Relaxed surfaces of Ca2OCl2 (Ibam)

Miller indices refer to the conventional cell with roughly a = 6.7 Å, b = 10.9 Å, c = 5.9 Å. A slab's termination, or an adsorbate's site, needn't be the most stable one. Unless it was free, the lattice is the bulk crystal's, which may come from another functional.

A (010) slab (12 Ca, 12 Cl and 6 O atoms), relaxed in r2SCAN with the first 10 atoms held:
30
Lattice="6.0004 0 0 0 6.6661 0 0 0 28.9078" pbc="T T F"
Cl 3 2.507 12.847
Cl 0 4.159 12.847
Ca 0 1.288 13.47
Ca 3 5.378 13.47
O 1.5 0 14.454
O 4.5 0 14.454
Ca 3 1.288 15.438
Ca 0 5.378 15.438
Cl 0 2.507 16.061
Cl 3 4.159 16.061
Cl 3 0.852 7.526
Cl 0 5.814 7.526
Ca 0 1.963 8.201
Ca 3 4.703 8.201
O 1.5 3.333 9.087
O 4.5 3.333 9.087
Ca 3 2.034 10.066
Ca 0 4.632 10.066
Cl 0 0.833 10.741
Cl 3 5.833 10.741
Cl 3 0.833 18.167
Cl 0 5.833 18.167
Ca 0 2.034 18.841
Ca 3 4.632 18.841
O 1.5 3.333 19.821
O 4.5 3.333 19.821
Ca 3 1.963 20.707
Ca 0 4.703 20.707
Cl 0 0.852 21.382
Cl 3 5.814 21.382

A (110) slab (12 Ca, 12 Cl and 6 O atoms), relaxed in r2SCAN:
30
Lattice="6.0004 0 0 3.0002 6.2922 0 0 0 32.2825" pbc="T T F"
Cl 3 5.794 7.541
Ca 6 6.189 8.88
Cl 6 3.472 9.123
Ca 3 4.778 9.968
O 4.525 6.272 10.501
O 7.476 6.272 10.501
Ca 6 1.51 11.019
Cl 3 2.668 11.757
Ca 6 6.15 12.132
Cl 6 3.555 13.154
Cl 3 6.253 13.458
Ca 3 3.685 14.528
Cl 3 0.842 14.881
Ca 6 2.016 15.56
O 4.501 3.531 16.141
O 7.5 3.531 16.141
Ca 6 5.046 16.722
Cl 3 6.22 17.402
Ca 3 3.377 17.755
Cl 3 0.809 18.825
Cl 6 3.507 19.129
Ca 6 0.912 20.15
Cl 3 4.394 20.526
Ca 6 5.552 21.264
O 1.476 0.79 21.781
O 4.525 0.79 21.781
Ca 3 2.284 22.315
Cl 6 3.59 23.159
Ca 6 0.873 23.403
Cl 3 1.268 24.742

A (211) slab (16 Ca, 16 Cl and 8 O atoms), relaxed in r2SCAN with the first 20 atoms held:
40
Lattice="6.9709 0 0 1.3814 10.8947 0 0 0 25.1073" pbc="T T F"
Ca 3.952 4.368 10.321
O 1.937 3.472 10.446
Cl 6.303 6.616 10.863
Cl 1.413 9.337 10.874
Ca 1.429 1.421 11.089
Ca 3.736 7.838 11.208
Cl 5.833 2.643 11.434
Cl 5.133 10.818 11.422
O 3.228 5.787 11.851
Ca 1.213 4.891 11.976
Ca 6.535 8.998 13.132
O 4.519 8.102 13.256
Cl 0.533 0.351 13.674
Cl 2.614 3.072 13.685
Ca 4.011 6.051 13.899
Ca 4.937 1.573 14.019
Cl 6.334 4.553 14.233
Cl 1.445 7.273 14.244
O 5.811 10.417 14.662
Ca 3.795 9.521 14.786
Cl 3.434 1.632 7.704
O 7.834 9.505 7.779
Ca 2.759 10.469 7.823
Cl 5.904 4.812 7.998
Ca 7.216 7.556 8.343
Cl 2.433 5.924 8.415
Ca 1.11 3.252 8.461
Cl 4.711 8.778 8.649
Ca 5.48 0.141 9.005
O 0.504 1.178 9.018
O 5.862 1.816 16.089
Ca 0.886 2.854 16.102
Cl 3.036 5.111 16.458
Ca 6.638 10.637 16.646
Cl 5.315 7.965 16.693
Ca 7.502 6.333 16.764
Cl 1.844 9.077 17.11
Ca 4.989 3.421 17.284
O 6.885 4.384 17.329
Cl 2.932 1.363 17.403

A (231) slab (20 Ca, 20 Cl and 10 O atoms), relaxed in r2SCAN with the first 20 atoms held:
50
Lattice="6.9709 0 0 -1.9777 13.5847 0 0 0 27.6272" pbc="T T F"
Ca 6.802 0.358 11.807
Ca 0.652 11.7 11.927
Cl 2.339 5.236 12.009
Cl 1.838 8.624 12.019
O 0.555 2.421 12.123
O 6.235 4.883 13.25
Cl 4.452 2.069 13.364
Ca 4.161 9.189 13.446
Cl 2.975 12.265 13.354
Ca -0.012 6.946 13.566
Ca 4.22 5.283 14.061
Ca 0.047 3.04 14.181
Cl -0.244 10.16 14.264
Cl -0.745 13.549 14.273
O 4.944 7.346 14.377
O 3.653 9.808 15.504
Cl 2.37 3.605 15.609
Cl 1.869 6.993 15.618
Ca 3.556 0.529 15.7
Ca 4.377 11.871 15.82
Cl -1.163 10.716 7.788
O 2.603 8.513 8.932
Cl 0.704 5.686 8.958
Ca 0.433 12.692 8.987
Ca 3.363 10.482 9.26
Ca 0.545 8.93 9.433
Cl 3.216 13.524 9.444
Cl 4.306 3.724 9.749
Ca 3.149 6.619 9.675
O 1.275 10.992 9.928
O 1.897 0.025 10.898
Cl 5.496 7.396 11.052
Ca -0.337 4.308 11.179
Cl 5.115 10.824 11.321
Ca 2.597 2.103 11.37
Cl 6.064 1.405 16.306
Ca 1.612 10.126 16.257
Ca 4.546 7.921 16.448
Cl 5.683 4.833 16.575
O 2.311 12.204 16.73
O 2.933 1.237 17.699
Cl -0.098 8.505 17.878
Ca 1.059 5.61 17.952
Ca 3.663 3.299 18.195
Cl -0.986 12.289 18.183
Ca 0.845 1.747 18.367
Ca 1.797 13.122 18.64
O 1.606 3.716 18.696
Cl 3.504 6.543 18.669
Cl 5.371 1.513 19.839

A (110) slab (24 Ca, 24 Cl and 12 O atoms), relaxed in r2SCAN with the first 32 atoms held:
60
Lattice="6.9709 0 0 1.8059 10.8324 0 0 0 32.2825" pbc="T T F"
Cl 1.138 3.866 11.762
Cl 5.526 9.282 11.762
Ca 5.542 2.643 12.101
Ca 2.96 8.059 12.101
Cl 3.219 1.535 13.164
Cl 7.607 6.951 13.164
Cl 4.357 5.401 13.464
Cl 8.745 10.817 13.464
Ca 2.034 4.293 14.527
Ca 6.422 9.71 14.527
Cl 6.438 3.07 14.866
Cl 3.856 8.486 14.866
Ca 1.818 0.867 15.57
Ca 6.206 6.283 15.57
O 3.833 0.166 16.141
O 2.542 2.874 16.141
O 1.25 5.582 16.141
O 6.93 8.29 16.141
Ca 4.557 2.173 16.713
Ca 1.974 7.589 16.713
Cl 4.325 5.386 17.416
Cl 8.713 10.802 17.416
Ca 1.759 4.162 17.755
Ca 6.147 9.578 17.755
Cl 6.406 3.055 18.818
Cl 3.824 8.471 18.818
Cl 3.155 1.505 19.119
Cl 7.544 6.921 19.119
Ca 0.832 0.397 20.181
Ca 5.221 5.813 20.181
Cl 2.655 4.589 20.52
Cl 7.043 10.006 20.52
Cl 8.724 10.751 7.655
Cl 1.208 4.272 8.019
Ca 6.141 2.699 8.914
Cl 7.027 7.652 8.927
Ca 2.779 8.245 8.883
Cl 3.472 1.404 9.269
Ca 3.032 4.592 9.98
Ca 7.375 10.309 9.983
O 3.591 6.736 10.313
O 5.133 4.084 10.362
O 6.465 1.395 10.593
O 2.401 9.468 10.576
Ca 5.721 6.156 10.867
Ca 1.475 0.611 11.055
Ca 4.9 2.429 21.227
Ca 2.459 7.716 21.415
O 6.881 1.644 21.689
O 5.78 4.404 21.707
O 3.047 9.788 21.921
O 4.59 7.136 21.97
Ca 0.806 3.563 22.3
Ca 5.148 9.28 22.303
Cl 2.903 1.636 23.014
Ca 0.233 0.341 23.369
Ca 5.401 5.627 23.4
Cl 1.153 6.22 23.356
Cl 6.973 9.6 24.264
Cl 6.427 3.121 24.628
